Relaxed structures from a DFT study of these cases:
- butanethiol adsorbed on β-Si3N4(0001) with 6.0 Si-H and 6.0 NH per nm²
- the reaction BuSH → SBu* + H* (by S-H scission, opening one of the surface's Si-N bonds; BuSH = butanethiol) on β-Si3N4(0001) with 6.0 Si-H and 6.0 NH per nm²
- the reaction Si-H* + BuSH → Si-SBu* + H2 (BuSH = butanethiol) on β-Si3N4(0001) with 6.0 Si-H and 6.0 NH per nm²

They can include metastable forms and reference structures, such as a clean host or a free molecule. Learned potentials proposed many of the starting structures, and made any amorphous part.

A slab (C4H46N60SSi45), relaxed in r2SCAN+rVV10 with the first 60 atoms held:
156
Lattice="13.1581 0 0 -6.5791 11.3953 0 0 0 30" pbc="T T F"
H 10.907 0.976 6
H 6.859 1.361 6
H 1.971 1.461 6
H 4.328 4.775 6
H 0.28 5.159 6
H 8.55 5.26 6
H -2.251 8.573 6
H 6.859 8.958 6
H 1.971 9.058 6
H 4.546 1.866 6.36
H -0.657 2.727 6.36
H 9.268 3.005 6.359
H -2.033 5.664 6.36
H 5.922 6.525 6.36
H 2.69 6.803 6.359
H 4.546 9.463 6.36
H -0.657 10.323 6.36
H -3.89 10.602 6.359
N 8.772 0 7.197
Si 10.487 0.212 7.197
Si 7.731 1.378 7.197
Si 1.52 2.207 7.197
N -0.203 2.392 7.197
N 4.609 2.426 7.197
N 8.752 2.779 7.197
N 2.193 3.798 7.197
Si 3.908 4.011 7.197
Si 1.152 5.177 7.197
Si 8.099 6.006 7.197
N -1.97 6.225 7.197
N 6.376 6.19 7.197
N 2.173 6.577 7.197
N -4.386 7.597 7.197
Si -2.672 7.809 7.197
Si 7.731 8.975 7.197
Si 1.52 9.804 7.197
N -0.203 9.989 7.197
N 4.609 10.023 7.197
N -4.406 10.375 7.197
N 4.386 0 8.649
N 10.985 1.02 8.649
N 1.97 1.372 8.649
N 6.782 1.406 8.649
Si 5.059 1.591 8.649
Si -1.152 2.42 8.649
Si 9.251 3.586 8.649
N -2.193 3.798 8.649
N 4.406 4.818 8.649
N 0.203 5.205 8.649
N 8.549 5.171 8.649
Si -1.52 5.39 8.649
Si 5.427 6.218 8.649
Si 2.672 7.384 8.649
N 4.386 7.597 8.649
N -2.173 8.617 8.649
N 1.97 8.969 8.649
N 6.782 9.003 8.649
Si 5.059 9.188 8.649
Si -1.152 10.017 8.649
Si -3.908 11.183 8.649
Si 10.47 0.199 10.082
Si 7.732 1.388 10.092
Si 1.518 2.219 10.107
N -0.215 2.4 10.098
N 4.605 2.393 10.102
N 8.751 2.793 10.101
Si 1.164 5.183 10.111
Si 8.099 6.019 10.084
N -1.972 6.205 10.101
N 6.386 6.256 10.07
N 2.193 6.583 10.102
N -4.379 7.603 10.12
Si -2.666 7.796 10.093
Si 7.737 8.985 10.092
Si 1.503 9.804 10.093
N -0.222 9.984 10.102
N 4.609 10.017 10.094
N -4.404 10.388 10.099
N 2.178 11.392 10.106
N 2.219 3.812 10.173
Si 3.947 3.999 10.151
N 10.931 1.013 11.515
N 1.955 1.387 11.547
N 6.774 1.393 11.529
Si 5.045 1.525 11.541
Si -1.182 2.382 11.55
N 8.533 5.183 11.533
Si 5.46 6.291 11.527
N -2.183 8.596 11.535
N 1.965 8.979 11.533
N 6.79 9.009 11.531
Si 9.238 3.598 11.566
N 4.616 4.778 11.577
N 0.205 5.199 11.552
Si -1.514 5.38 11.564
Si 2.663 7.399 11.565
Si 5.074 9.213 11.56
Si -1.164 9.979 11.563
Si -3.94 11.199 11.565
N 10.959 3.791 11.668
N 4.381 7.622 11.652
N -2.214 11.351 11.657
N -0.218 2.259 12.946
N 4.473 2.391 12.901
N 8.728 2.708 12.941
N -2.029 6.264 12.941
N 6.464 6.332 12.917
N 2.171 6.521 12.941
N 4.596 10.096 12.95
Si 10.459 0.258 13.001
Si 7.696 1.336 12.996
Si 1.491 2.158 13.041
Si 8.157 6.039 12.989
Si -2.67 7.849 13.013
Si 7.698 8.962 13.008
Si 1.549 9.779 13.012
N -0.155 9.959 12.951
N -4.465 10.35 12.958
Si 5.047 3.995 13.067
Si 1.065 5.222 13.058
N -4.371 7.629 13.173
N 2.178 11.382 13.157
H 6.488 3.871 13.332
N 1.916 3.772 13.399
H 4.432 1.841 13.748
H -0.629 2.731 13.743
H 2.823 6.605 13.713
H 6.032 6.798 13.704
H 9.26 2.911 13.778
H -2.008 5.729 13.799
H 4.525 9.53 13.786
H -0.618 10.264 13.796
H -3.953 10.585 13.797
H 6.768 1.367 14.149
H 2.603 3.859 14.139
H 8.558 5.206 14.146
H 10.909 1.043 14.169
H 1.985 1.339 14.171
H 0.111 5.456 14.169
H -2.17 8.617 14.175
H 1.991 8.977 14.172
H 6.78 8.972 14.171
S 4.37 4.92 14.925
H 6.737 4.831 15.293
H 5.866 2.549 15.915
C 5.873 4.695 15.945
H 8.638 3.837 16.027
H 8.367 2.092 16.057
C 8.448 2.985 16.683
C 5.918 3.352 16.659
H 5.861 5.515 16.667
H 9.322 2.862 17.325
H 5.028 3.258 17.287
C 7.179 3.177 17.506
H 7.043 2.312 18.161
H 7.293 4.044 18.167

A slab (H36N60Si45), relaxed in r2SCAN+rVV10 with the first 60 atoms held:
141
Lattice="13.1581 0 0 -6.5791 11.3953 0 0 0 30" pbc="T T F"
H 10.907 0.976 6
H 6.859 1.361 6
H 1.971 1.461 6
H 4.328 4.775 6
H 0.28 5.159 6
H 8.55 5.26 6
H -2.251 8.573 6
H 6.859 8.958 6
H 1.971 9.058 6
H 4.546 1.866 6.36
H -0.657 2.727 6.36
H 9.268 3.005 6.359
H -2.033 5.664 6.36
H 5.922 6.525 6.36
H 2.69 6.803 6.359
H 4.546 9.463 6.36
H -0.657 10.323 6.36
H -3.89 10.602 6.359
N 8.772 0 7.197
Si 10.487 0.212 7.197
Si 7.731 1.378 7.197
Si 1.52 2.207 7.197
N -0.203 2.392 7.197
N 4.609 2.426 7.197
N 8.752 2.779 7.197
N 2.193 3.798 7.197
Si 3.908 4.011 7.197
Si 1.152 5.177 7.197
Si 8.099 6.006 7.197
N -1.97 6.225 7.197
N 6.376 6.19 7.197
N 2.173 6.577 7.197
N -4.386 7.597 7.197
Si -2.672 7.809 7.197
Si 7.731 8.975 7.197
Si 1.52 9.804 7.197
N -0.203 9.989 7.197
N 4.609 10.023 7.197
N -4.406 10.375 7.197
N 4.386 0 8.649
N 10.985 1.02 8.649
N 1.97 1.372 8.649
N 6.782 1.406 8.649
Si 5.059 1.591 8.649
Si -1.152 2.42 8.649
Si 9.251 3.586 8.649
N -2.193 3.798 8.649
N 4.406 4.818 8.649
N 0.203 5.205 8.649
N 8.549 5.171 8.649
Si -1.52 5.39 8.649
Si 5.427 6.218 8.649
Si 2.672 7.384 8.649
N 4.386 7.597 8.649
N -2.173 8.617 8.649
N 1.97 8.969 8.649
N 6.782 9.003 8.649
Si 5.059 9.188 8.649
Si -1.152 10.017 8.649
Si -3.908 11.183 8.649
N 8.772 0 10.111
Si 10.488 0.202 10.094
Si 7.739 1.386 10.094
Si 1.509 2.211 10.094
N -0.218 2.393 10.104
N 4.616 2.413 10.104
N 8.76 2.791 10.103
N 2.193 3.798 10.111
Si 3.909 4 10.094
Si 1.16 5.184 10.094
Si 8.088 6.01 10.094
N -1.964 6.211 10.104
N 6.361 6.191 10.104
N 2.182 6.589 10.104
N -4.386 7.597 10.111
Si -2.67 7.799 10.094
Si 7.739 8.983 10.094
Si 1.509 9.808 10.094
N -0.218 9.991 10.104
N 4.615 10.01 10.104
N -4.398 10.388 10.104
N 10.963 1.022 11.533
N 1.982 1.39 11.533
N 6.792 1.387 11.533
N 4.384 4.82 11.533
N 0.212 5.185 11.533
N 8.561 5.189 11.533
N -2.195 8.618 11.533
N 1.982 8.987 11.533
N 6.792 8.984 11.533
Si 5.076 1.591 11.568
Si -1.161 2.405 11.568
Si 9.242 3.601 11.568
Si -1.503 5.389 11.568
Si 5.418 6.204 11.568
Si 2.663 7.4 11.568
Si 5.076 9.187 11.568
Si -1.161 10.002 11.568
Si -3.916 11.198 11.568
N 4.386 0 11.683
N -2.193 3.798 11.683
N 4.386 7.597 11.683
Si 10.475 0.254 13.007
Si 7.701 1.348 13.007
Si 1.561 2.197 13.007
N -0.144 2.363 12.952
N 4.604 2.492 12.952
N 8.697 2.742 12.952
Si 3.896 4.052 13.007
Si 1.121 5.146 13.007
Si 8.14 5.995 13.007
N 6.435 6.162 12.952
N -1.975 6.29 12.952
N 2.118 6.54 12.952
Si -2.683 7.851 13.007
Si 7.701 8.945 13.007
Si 1.561 9.794 13.007
N -0.144 9.96 12.952
N 4.605 10.089 12.952
N -4.46 10.339 12.952
N 8.772 0 13.158
N 2.193 3.798 13.157
N -4.386 7.597 13.157
H 4.556 1.937 13.797
H -0.602 2.676 13.798
H 9.202 2.978 13.797
H -2.023 5.735 13.796
H 5.979 6.482 13.796
H 2.622 6.776 13.797
H 4.555 9.534 13.796
H -0.6 10.282 13.796
H -3.954 10.573 13.796
H 10.945 1.04 14.169
H 2.007 1.397 14.17
H 6.785 1.362 14.17
H 4.366 4.838 14.17
H 0.205 5.16 14.169
H 8.586 5.195 14.169
H -2.213 8.636 14.17
H 2.008 8.993 14.169
H 6.785 8.959 14.169

A slab (C4H44N60SSi45), relaxed in r2SCAN+rVV10 with the first 60 atoms held:
154
Lattice="13.1581 0 0 -6.5791 11.3953 0 0 0 30" pbc="T T F"
H 10.907 0.976 6
H 6.859 1.361 6
H 1.971 1.461 6
H 4.328 4.775 6
H 0.28 5.159 6
H 8.55 5.26 6
H -2.251 8.573 6
H 6.859 8.958 6
H 1.971 9.058 6
H 4.546 1.866 6.36
H -0.657 2.727 6.36
H 9.268 3.005 6.359
H -2.033 5.664 6.36
H 5.922 6.525 6.36
H 2.69 6.803 6.359
H 4.546 9.463 6.36
H -0.657 10.323 6.36
H -3.89 10.602 6.359
N 8.772 0 7.197
Si 10.487 0.212 7.197
Si 7.731 1.378 7.197
Si 1.52 2.207 7.197
N -0.203 2.392 7.197
N 4.609 2.426 7.197
N 8.752 2.779 7.197
N 2.193 3.798 7.197
Si 3.908 4.011 7.197
Si 1.152 5.177 7.197
Si 8.099 6.006 7.197
N -1.97 6.225 7.197
N 6.376 6.19 7.197
N 2.173 6.577 7.197
N -4.386 7.597 7.197
Si -2.672 7.809 7.197
Si 7.731 8.975 7.197
Si 1.52 9.804 7.197
N -0.203 9.989 7.197
N 4.609 10.023 7.197
N -4.406 10.375 7.197
N 4.386 0 8.649
N 10.985 1.02 8.649
N 1.97 1.372 8.649
N 6.782 1.406 8.649
Si 5.059 1.591 8.649
Si -1.152 2.42 8.649
Si 9.251 3.586 8.649
N -2.193 3.798 8.649
N 4.406 4.818 8.649
N 0.203 5.205 8.649
N 8.549 5.171 8.649
Si -1.52 5.39 8.649
Si 5.427 6.218 8.649
Si 2.672 7.384 8.649
N 4.386 7.597 8.649
N -2.173 8.617 8.649
N 1.97 8.969 8.649
N 6.782 9.003 8.649
Si 5.059 9.188 8.649
Si -1.152 10.017 8.649
Si -3.908 11.183 8.649
N 8.77 -0.001 10.111
Si 10.486 0.201 10.093
Si 7.738 1.385 10.094
Si 1.51 2.206 10.105
N -0.218 2.393 10.105
N 4.616 2.412 10.101
N 8.756 2.792 10.101
N 2.193 3.794 10.115
Si 3.91 3.998 10.092
Si 1.16 5.182 10.094
Si 8.088 6.012 10.094
N -1.965 6.212 10.102
N 6.361 6.194 10.102
N 2.182 6.587 10.103
N -4.386 7.6 10.112
Si -2.67 7.799 10.094
Si 7.738 8.985 10.095
Si 1.508 9.808 10.094
N -0.219 9.99 10.104
N 4.614 10.01 10.104
N -4.401 10.392 10.102
N 10.956 1.025 11.531
N 6.792 1.389 11.532
N 4.389 4.82 11.528
N 0.21 5.184 11.531
N 8.555 5.189 11.533
N -2.192 8.616 11.534
N 1.978 8.985 11.534
N 6.79 8.985 11.533
N 1.971 1.382 11.564
Si 5.079 1.593 11.568
Si -1.174 2.411 11.56
Si 9.235 3.602 11.566
Si -1.506 5.389 11.566
Si 5.419 6.206 11.567
Si 2.662 7.399 11.568
Si 5.074 9.189 11.569
Si -1.161 10.002 11.569
Si -3.911 11.192 11.57
N 4.387 0.002 11.68
N 10.955 3.803 11.671
N 4.384 7.598 11.682
N -0.162 2.384 12.944
N -4.436 10.309 12.942
Si 10.471 0.255 13.005
Si 7.695 1.35 13.01
Si 1.533 2.206 13.026
N 4.612 2.491 12.953
N 8.695 2.742 12.951
Si 3.9 4.046 12.994
Si 1.119 5.145 13.003
Si 8.136 5.99 13.009
N 6.431 6.162 12.954
N -1.973 6.287 12.953
N 2.118 6.537 12.95
Si -2.683 7.847 13.007
Si 7.7 8.936 13.005
Si 1.559 9.795 13.008
N -0.147 9.964 12.954
N 4.603 10.092 12.951
N 2.192 3.794 13.137
N 8.769 0.001 13.157
N 8.772 7.588 13.161
H 4.36 1.882 13.727
H -0.644 2.572 13.813
H 9.188 2.99 13.799
H -2.031 5.727 13.793
H 5.974 6.486 13.796
H 2.621 6.772 13.795
H 4.577 9.546 13.802
H -0.599 10.312 13.79
H -3.854 10.469 13.755
H 10.944 1.041 14.168
H 6.781 1.362 14.172
H 4.348 4.842 14.162
H 0.214 5.155 14.175
H 8.58 5.186 14.17
H -2.215 8.634 14.169
H 2.007 8.993 14.169
H 6.782 8.955 14.165
S 2.07 1.187 14.858
H 3.049 3.27 15.635
H 5.08 2.31 16.001
C 2.254 2.619 15.998
H 1.328 3.195 15.987
H 3.798 0.412 16.985
C 5.092 2.131 17.078
H 6.012 1.588 17.299
C 2.558 2.124 17.405
C 3.869 1.351 17.543
H 5.153 3.104 17.574
H 1.727 1.507 17.759
H 2.595 3.008 18.053
H 3.991 1.072 18.594
